Relaxed structures: Imm2 SrSi6N8(110) on P63/mmc MoTe2(0001)

3 cells of SrSi6N8(110) on 8 of MoTe2(0001), with [1-1-3] along [5-4-10]; the film is strained by +1.1% and −1.6% in the plane and +0.1% along its normal. The learned potential PET-MAD placed the film on the substrate, for up to three pairs of terminations. DFT then relaxed up to 6 Å on each side of the interface, with the rest of the substrate held and the rest of the film rigid, and the same atoms of each slab alone.

The interface (32 Mo, 96 N, 72 Si, 12 Sr and 64 Te atoms), relaxed in r2SCAN+rVV10:
276
Lattice="-1.7729 9.2123 0 -8.8645 -3.0708 0 0 0 64.8" pbc="T T F"
Te -7.097 -2.047 6.684
Te -8.87 1.024 6.684
Te -5.324 1.024 6.684
Te -1.778 1.024 6.684
Te -7.097 4.094 6.684
Te -3.551 4.094 6.684
Te -5.324 7.165 6.684
Te -1.778 7.165 6.684
Mo -8.871 -1.023 8.474
Mo -5.326 -1.023 8.474
Mo -7.099 2.048 8.474
Mo -3.553 2.048 8.474
Mo -8.871 5.119 8.474
Mo -5.326 5.119 8.474
Mo -1.78 5.119 8.474
Mo -3.553 8.19 8.474
Te -7.098 -2.047 10.268
Te -8.87 1.024 10.268
Te -5.325 1.024 10.268
Te -1.779 1.024 10.268
Te -7.098 4.094 10.268
Te -3.552 4.094 10.268
Te -5.325 7.165 10.268
Te -1.779 7.165 10.268
Te -8.865 -1.024 13.746
Te -5.319 -1.024 13.746
Te -7.092 2.047 13.746
Te -3.546 2.047 13.746
Te -8.865 5.118 13.746
Te -5.319 5.118 13.746
Te -1.773 5.118 13.746
Te -3.546 8.189 13.746
Mo -7.092 -2.047 15.541
Mo -8.865 1.024 15.541
Mo -5.319 1.024 15.541
Mo -1.773 1.024 15.541
Mo -7.092 4.094 15.541
Mo -3.546 4.094 15.541
Mo -5.319 7.165 15.541
Mo -1.773 7.165 15.541
Te -8.865 -1.024 17.336
Te -5.319 -1.024 17.336
Te -7.092 2.047 17.336
Te -3.546 2.047 17.336
Te -8.865 5.118 17.336
Te -5.319 5.118 17.336
Te -1.773 5.118 17.336
Te -3.546 8.189 17.336
Te -7.092 -2.047 20.865
Te -8.865 1.024 20.865
Te -5.319 1.024 20.865
Te -1.773 1.024 20.865
Te -7.092 4.094 20.865
Te -3.546 4.094 20.865
Te -5.319 7.165 20.865
Te -1.773 7.165 20.865
Mo -8.865 -1.024 22.661
Mo -5.319 -1.024 22.661
Mo -7.092 2.047 22.661
Mo -3.546 2.047 22.661
Mo -8.865 5.118 22.661
Mo -5.319 5.118 22.661
Mo -1.773 5.118 22.661
Mo -3.546 8.189 22.661
Te -7.092 -2.047 24.456
Te -8.865 1.024 24.456
Te -5.319 1.024 24.456
Te -1.773 1.024 24.456
Te -7.092 4.094 24.456
Te -3.546 4.094 24.456
Te -5.319 7.165 24.456
Te -1.773 7.165 24.456
Te -5.316 -1 27.949
Te -8.82 5.086 27.939
Te -1.791 5.083 27.94
Te -8.893 -1.009 27.955
Te -7.093 2.057 28.008
Te -3.587 2.06 27.975
Te -5.337 5.096 27.997
Te -3.587 8.193 27.951
Mo -7.085 -2.063 29.704
Mo -1.823 1.045 29.741
Mo -1.766 7.147 29.688
Mo -8.88 1.038 29.766
Mo -5.332 1.024 29.809
Mo -7.074 4.078 29.829
Mo -3.556 4.097 29.798
Mo -5.354 7.147 29.755
Te -8.828 -1.042 31.439
Te -3.52 8.138 31.425
Te -5.362 -1.062 31.544
Te -8.917 5.125 31.518
Te -1.771 5.166 31.547
Te -3.555 2.051 31.598
Te -5.29 5.101 31.645
Te -7.08 2.025 31.652
Si -6.131 3.508 33.946
N -1.073 3.489 33.92
N -3.409 -0.564 33.986
Si -8.492 -0.362 34.039
Si -3.988 7.519 33.989
N -7.385 4.567 34.139
Si -4.62 -0.751 35.073
Si -2.173 3.266 35.102
Si -8.662 4.338 35.106
N -9.407 2.915 35.344
N -7.134 7.05 35.319
N -2.851 1.833 35.432
N -5.512 3.05 35.407
N -3.258 7.108 35.397
N -8.063 -1.017 35.493
Si -6.845 -2.044 36.1
Si -4.388 2.009 36.109
Si -2.061 6.095 36.068
N -5.078 0.418 36.23
N -2.676 4.474 36.213
N -9.227 5.535 36.218
Sr -5.78 5.339 36.844
Sr -1.551 0.225 36.944
Sr -8.098 1.36 37.062
N -6.429 -1.537 37.724
N -4.058 2.562 37.733
N -1.72 6.659 37.697
Si -5.179 -0.345 37.815
Si -2.812 3.752 37.818
Si -9.327 4.774 37.805
N -3.633 -0.87 38.219
N -1.265 3.239 38.231
N -7.787 4.214 38.206
N -5.888 0.855 38.89
N -3.525 4.949 38.886
N -10.02 5.968 38.89
Si -7.098 -1.993 39.234
Si -4.733 2.101 39.236
Si -2.376 6.197 39.221
Si -0.854 2.617 39.727
Si -7.354 3.641 39.727
Si -4.99 7.735 39.727
N -7.995 -0.668 39.898
N -5.632 3.426 39.898
N -3.268 7.52 39.898
N -1.554 1.069 40.079
N -8.054 2.092 40.079
N -5.691 6.186 40.079
Si -7.005 0.71 40.253
Si -4.641 4.804 40.253
Si -2.277 8.899 40.253
Si -3.154 1.17 40.744
Si -9.655 2.193 40.744
Si -7.291 6.288 40.744
N -3.649 -0.449 41.087
N -1.285 3.645 41.087
N -7.786 4.668 41.087
N -6.249 0.628 41.746
N -3.885 4.722 41.746
N -10.386 5.746 41.746
Si -5.031 -0.433 42.176
Si -2.667 3.662 42.176
Si -9.168 4.685 42.176
N -3.178 2.008 42.266
N -9.679 3.031 42.266
N -7.315 7.126 42.266
Sr -8.495 -1.073 42.986
Sr -6.131 3.021 42.986
Sr -3.768 7.115 42.986
N -4.317 -0.058 43.719
N -1.953 4.037 43.719
N -8.454 5.06 43.719
Si -3.143 1.215 43.814
Si -9.644 2.238 43.814
Si -7.28 6.333 43.814
N -1.609 0.702 44.246
N -8.11 1.726 44.246
N -5.746 5.82 44.246
N -6.21 -1.689 44.901
N -3.846 2.405 44.901
N -1.482 6.5 44.901
Si -5.05 -0.449 45.242
Si -2.686 3.646 45.242
Si -9.187 4.669 45.242
Si -1.169 0.069 45.731
Si -7.67 1.093 45.731
Si -5.306 5.187 45.731
N -5.947 0.878 45.902
N -3.583 4.973 45.902
N -10.084 5.996 45.902
N -8.37 -0.456 46.083
N -6.006 3.639 46.083
N -3.642 7.733 46.083
Si -7.32 -1.838 46.258
Si -4.956 2.257 46.258
Si -2.592 6.351 46.258
Si -1.105 2.716 46.749
Si -7.606 3.74 46.749
Si -5.242 7.834 46.749
N -1.601 1.097 47.092
N -8.101 2.121 47.092
N -5.737 6.215 47.092
N -6.565 -1.919 47.75
N -4.201 2.175 47.75
N -1.837 6.269 47.75
Si -2.982 1.114 48.181
Si -9.483 2.138 48.181
Si -7.119 6.232 48.181
N -3.494 -0.54 48.27
N -1.13 3.555 48.27
N -7.63 4.578 48.27
Sr -6.447 0.473 48.99
Sr -4.083 4.568 48.99
Sr -1.719 8.662 48.99
N -2.269 1.489 49.723
N -8.769 2.513 49.723
N -6.405 6.607 49.723
Si -1.095 2.761 49.818
Si -7.596 3.785 49.818
Si -5.232 7.879 49.818
N -8.425 -0.822 50.251
N -6.061 3.273 50.251
N -3.697 7.367 50.251
N -4.162 -0.142 50.906
N -1.798 3.952 50.906
N -8.298 4.976 50.906
Si -3.001 1.098 51.246
Si -9.502 2.122 51.246
Si -7.138 6.216 51.246
Si -7.985 -1.454 51.736
Si -5.621 2.64 51.736
Si -3.257 6.734 51.736
N -6.262 -1.669 51.907
N -3.898 2.425 51.907
N -1.534 6.519 51.907
N -8.685 -3.003 52.087
N -6.321 1.091 52.087
N -3.957 5.186 52.087
Si -5.272 -0.291 52.262
Si -2.908 3.803 52.262
Si -9.408 4.827 52.262
Si -1.413 0.178 52.757
Si -7.913 1.201 52.757
Si -5.55 5.295 52.757
N -8.412 -0.42 53.107
N -6.048 3.675 53.107
N -3.684 7.769 53.107
N -4.528 -0.358 53.755
N -2.164 3.736 53.755
N -8.664 4.76 53.755
Si -0.936 2.67 54.187
Si -7.436 3.694 54.187
Si -5.073 7.788 54.187
N -1.415 1.01 54.252
N -7.915 2.034 54.252
N -5.551 6.128 54.252
Sr -6.714 -2.043 54.981
Sr -4.351 2.051 54.981
Sr -1.987 6.145 54.981
N -9.207 0.068 55.778
N -6.843 4.162 55.778
N -4.479 8.257 55.778
Si -1.569 0.361 55.872
Si -8.07 1.385 55.872
Si -5.706 5.479 55.872
N -6.532 0.805 56.339
N -4.168 4.899 56.339
N -1.804 8.993 56.339
N -2.391 1.576 56.689
N -8.891 2.599 56.689
N -6.527 6.694 56.689
Si -3.911 -1.165 57.002
Si -1.547 2.93 57.002
Si -8.047 3.953 57.002
Si -5.854 0.654 57.852
Si -3.49 4.748 57.852
Si -9.99 5.772 57.852
N -4.395 -0.043 58.106
N -2.031 4.051 58.106
N -8.532 5.075 58.106

The strained slab of Imm2 SrSi6N8(110) alone (96 N, 72 Si and 12 Sr atoms), relaxed in r2SCAN+rVV10:
180
Lattice="-1.7729 9.2123 0 -8.8645 -3.0708 0 0 0 38.4" pbc="T T F"
N -3.705 -1.014 7.099
N -7.651 4.632 7.066
Si -8.039 -0.414 7.155
Si -6.085 4.451 7.535
N -6.735 -1.142 7.948
Si -5.163 6.71 7.879
Si -8.905 4.351 8.049
Si -5.007 -0.763 8.102
N -9.252 -0.099 8.219
N -9.867 3.065 8.19
N -3.068 1.933 8.306
Si -2.007 3.149 8.439
N -5.67 3.258 8.62
N -3.816 6.745 8.883
N -6.594 6.874 9.005
Si -4.526 2.132 9.175
Si -2.331 6.069 9.219
N -9.221 5.515 9.334
Si -8.272 6.934 9.294
N -5.054 0.467 9.369
N -2.562 4.379 9.455
Sr -2.098 -0.056 9.63
Sr -8.32 1.544 10.225
Sr -5.613 5.247 10.57
N -6.534 -1.474 10.828
N -1.724 6.622 10.823
N -4.089 2.571 10.861
Si -5.227 -0.301 10.95
Si -2.805 3.714 11.032
Si -9.377 4.776 10.954
N -1.265 3.247 11.448
N -7.845 4.192 11.4
N -3.722 -0.862 11.452
N -5.927 0.871 12.06
N -3.51 4.93 12.098
N -10.018 5.942 12.082
Si -7.125 -1.99 12.376
Si -4.742 2.083 12.384
Si -2.366 6.205 12.385
Si -0.865 2.608 12.914
Si -7.365 3.631 12.914
Si -5.001 7.725 12.914
N -8.006 -0.678 13.085
N -5.643 3.416 13.085
N -3.279 7.511 13.085
N -1.565 1.059 13.265
N -8.065 2.083 13.265
N -5.701 6.177 13.265
Si -7.016 0.7 13.44
Si -4.652 4.795 13.44
Si -2.288 8.889 13.44
Si -3.165 1.16 13.931
Si -9.666 2.184 13.931
Si -7.302 6.278 13.931
N -3.66 -0.459 14.274
N -1.296 3.635 14.274
N -7.797 4.659 14.274
N -6.26 0.619 14.932
N -3.896 4.713 14.932
N -10.397 5.736 14.932
Si -5.042 -0.442 15.363
Si -2.678 3.652 15.363
Si -9.178 4.676 15.363
N -3.189 1.998 15.452
N -9.69 3.022 15.452
N -7.326 7.116 15.452
Sr -8.506 -1.083 16.172
Sr -6.142 3.012 16.172
Sr -3.778 7.106 16.172
N -4.328 -0.067 16.905
N -1.964 4.027 16.905
N -8.465 5.051 16.905
Si -3.154 1.205 17
Si -9.655 2.229 17
Si -7.291 6.323 17
N -1.62 0.693 17.433
N -8.121 1.716 17.433
N -5.757 5.811 17.433
N -6.221 -1.699 18.088
N -3.857 2.396 18.088
N -1.493 6.49 18.088
Si -5.061 -0.458 18.428
Si -2.697 3.636 18.428
Si -9.197 4.66 18.428
Si -1.18 0.06 18.918
Si -7.68 1.084 18.918
Si -5.316 5.178 18.918
N -5.958 0.869 19.089
N -3.594 4.963 19.089
N -10.095 5.987 19.089
N -8.38 -0.465 19.27
N -6.017 3.629 19.27
N -3.653 7.724 19.27
Si -7.331 -1.847 19.444
Si -4.967 2.247 19.444
Si -2.603 6.341 19.444
Si -1.116 2.707 19.935
Si -7.617 3.731 19.935
Si -5.253 7.825 19.935
N -1.611 1.088 20.278
N -8.112 2.111 20.278
N -5.748 6.206 20.278
N -6.575 -1.929 20.937
N -4.212 2.165 20.937
N -1.848 6.26 20.937
Si -2.993 1.105 21.367
Si -9.494 2.128 21.367
Si -7.13 6.223 21.367
N -3.504 -0.549 21.456
N -1.141 3.545 21.456
N -7.641 4.569 21.456
Sr -6.458 0.464 22.177
Sr -4.094 4.558 22.177
Sr -1.73 8.653 22.177
N -2.28 1.479 22.91
N -8.78 2.503 22.91
N -6.416 6.597 22.91
Si -1.106 2.752 23.005
Si -7.606 3.776 23.005
Si -5.242 7.87 23.005
N -8.436 -0.831 23.437
N -6.072 3.263 23.437
N -3.708 7.357 23.437
N -4.173 -0.152 24.092
N -1.809 3.943 24.092
N -8.309 4.966 24.092
Si -3.012 1.089 24.433
Si -9.513 2.112 24.433
Si -7.149 6.207 24.433
Si -7.996 -1.464 24.922
Si -5.632 2.63 24.922
Si -3.268 6.725 24.922
N -6.273 -1.679 25.093
N -3.909 2.416 25.093
N -1.545 6.51 25.093
N -8.696 -3.013 25.274
N -6.332 1.082 25.274
N -3.968 5.176 25.274
Si -5.282 -0.3 25.448
Si -2.919 3.794 25.448
Si -9.419 4.817 25.448
Si -1.424 0.168 25.944
Si -7.924 1.192 25.944
Si -5.56 5.286 25.944
N -8.423 -0.429 26.294
N -6.059 3.665 26.294
N -3.695 7.76 26.294
N -4.538 -0.368 26.942
N -2.175 3.727 26.942
N -8.675 4.75 26.942
N -1.426 1.001 27.438
N -7.926 2.024 27.438
Si -0.947 2.661 27.374
Si -7.447 3.684 27.374
N -5.562 6.119 27.438
Si -5.083 7.779 27.374
Sr -6.725 -2.053 28.168
Sr -4.362 2.041 28.168
Sr -1.998 6.136 28.168
N -9.218 0.058 28.965
N -6.854 4.153 28.965
N -4.49 8.247 28.965
Si -1.58 0.352 29.058
Si -8.081 1.375 29.058
Si -5.717 5.47 29.058
N -6.543 0.795 29.525
N -4.179 4.889 29.525
N -1.815 8.984 29.525
N -2.401 1.566 29.876
N -8.902 2.59 29.876
N -6.538 6.684 29.876
Si -3.921 -1.174 30.189
Si -1.558 2.92 30.189
Si -8.058 3.944 30.189
Si -5.865 0.644 31.039
Si -3.501 4.739 31.039
Si -10.001 5.762 31.039
N -4.406 -0.053 31.293
N -2.042 4.042 31.293
N -8.543 5.065 31.293
